Relaxed crystal structures

KSmPdO3 (C2/m), relaxed in PBE:
{"group": "C2/m", "cell": {"a": 13.221, "b": 3.94, "c": 7.543, "beta": 104.7}, "sites": [["K", "4i", 0.144, 0, 0.065], ["Sm", "4i", 0.1497, 0, 0.5771], ["Pd", "4i", 0.493, 0, 0.7237], ["O", "4i", 0.0067, 0, 0.3145], ["O", "4i", 0.3301, 0, 0.6309], ["O", "4i", 0.3474, 0, 0.2265]]}

BaSm2PdO5 (P4/mbm), relaxed in PBE:
{"group": "P4/mbm", "cell": {"a": 6.714, "c": 5.936}, "sites": [["Ba", "2a", 0, 0, 0], ["Sm", "4h", 0.1736, 0.6736, 0.5], ["Pd", "2d", 0, 0.5, 0], ["O", "2b", 0, 0, 0.5], ["O", "8k", 0.3597, 0.8597, 0.2538]]}

Ba2SmBiO6 (P21/c), relaxed in PBE:
{"group": "P2_1/n", "cell": {"a": 6.209, "b": 6.193, "c": 8.739, "beta": 90.26}, "sites": [["Ba", "4e", 0.994, 0.0155, 0.251], ["Sm", "2c", 0.5, 0, 0.5], ["Bi", "2b", 0.5, 0, 0], ["O", "4e", 0.0687, 0.4896, 0.2604], ["O", "4e", 0.719, 0.2617, 0.0373], ["O", "4e", 0.2411, 0.2216, -0.0368]]}

Sm2O2Te (I4/mmm), relaxed in PBE:
{"group": "I4/mmm", "cell": {"a": 4.021, "c": 12.822}, "sites": [["Sm", "4e", 0, 0, 0.339], ["O", "4d", 0, 0.5, 0.25], ["Te", "2a", 0, 0, 0]]}

SmRhO3 (Pnma), relaxed in PBE:
{"group": "Pbnm", "cell": {"a": 5.339, "b": 5.863, "c": 7.748}, "sites": [["Sm", "4c", 0.9716, 0.0818, 0.25], ["Rh", "4b", 0.5, 0, 0], ["O", "4c", 0.1212, 0.458, 0.25], ["O", "8d", 0.6808, 0.3064, 0.057]]}

Sm2MgPtO6 (P21/c), relaxed in PBE:
{"group": "P2_1/n", "cell": {"a": 5.442, "b": 5.754, "c": 7.817, "beta": 90.39}, "sites": [["Sm", "4e", 0.9807, 0.0674, 0.2495], ["Mg", "2c", 0.5, 0, 0.5], ["Pt", "2b", 0.5, 0, 0], ["O", "4e", 0.1082, 0.4625, 0.2524], ["O", "4e", 0.6906, 0.2982, 0.0557], ["O", "4e", 0.1967, 0.1973, -0.0545]]}

SmVO4 (I41/amd), relaxed in PBE:
{"group": "I4_1/amd", "origin": 2, "cell": {"a": 7.339, "c": 6.399}, "sites": [["Sm", "4a", 0, 0.75, 0.125], ["V", "4b", 0, 0.25, 0.375], ["O", "16h", 0, 0.4308, 0.2038]]}

Sm2CrO6 (C2/c), relaxed in PBE:
{"group": "C2/c", "cell": {"a": 13.832, "b": 4.393, "c": 8.301, "beta": 108.03}, "sites": [["Sm", "8f", 0.1727, 0.4904, 0.0854], ["Cr", "4e", 0, 0.0443, 0.25], ["O", "8f", 0.2421, -0.0247, 0.1215], ["O", "8f", -0.0006, 0.2688, 0.0889], ["O", "8f", 0.1023, 0.8312, 0.3022]]}
